Monoclinic La8Sb4AsS3 from first principles

La8Sb4AsS3 was built from La8As5S3 (R-3m; itself a constructed crystal) by replacing 80% of the As by Sb in an ordered pattern.

The geometry is from r2SCAN (500 eV cutoff) under symmetry constraints. Values from PBEsol and the machine-learned potential MACE-MPA-0 follow a separate relaxation.

Computing times, on virtual CPUs of a shared AMD EPYC server
Method | k-points | One run
r2SCAN | 4×4×4 | 95 s on 2 CPUs
PBEsol | 4×4×4 | 1.7 min on 1 CPU
MACE-MPA-0 | n/a | under 1 s on 1 CPU
One run is the wall time to compute the 16-atom cell from scratch, at fixed geometry with those k-points, plus any analysis of its bands, orbitals and charges, which differs between methods.

The formation energy's elemental references include the S8 molecule. The density of states is a broadened average over interpolated bands, and can be 20% or more from the value at the Fermi level itself.

data_La8Sb4AsS3
_symmetry_space_group_name_H-M 'C2/m'
_symmetry_Int_Tables_number 12
_cell_length_a 15.347
_cell_length_b 8.897
_cell_length_c 8.876
_cell_angle_alpha 90
_cell_angle_beta 125.04
_cell_angle_gamma 90
loop_
_atom_site_label
_atom_site_fract_x
_atom_site_fract_y
_atom_site_fract_z
S1 0.25 0.25 0.5
S2 0 0.5 0
Sb1 0 0 0
Sb2 0 0.5 0.5
Sb3 0.25 0.25 0
As1 0 0 0.5
La1 0.2486 0 0.7383
La2 0.0056 0.2497 0.256
La3 0.25 0 0.2621

At 0 K, MACE-MPA-0 finds no imaginary vibration at the zone centre. Its r2SCAN energy of mixing from La8As5S3 and La8Sb5S3 in the R-3m structure is +18 meV/atom.

Property | r2SCAN | PBEsol | MACE-MPA-0
Formation energy (eV/atom) | −1.876 | −1.615 | −1.612
Volume per atom (Å³) | 31.01 | 29.61 | 30.76
Bulk modulus (GPa) | 64 | 67 | 59
Density of states within 0.4 eV of E_F (states/eV per atom) | 0.38 | 0.39 | n/a
Shear modulus (GPa) | 37 | 37 | 34
Debye temperature from elasticity (K) | 264 | 262 | 251

It has no band gap in r2SCAN.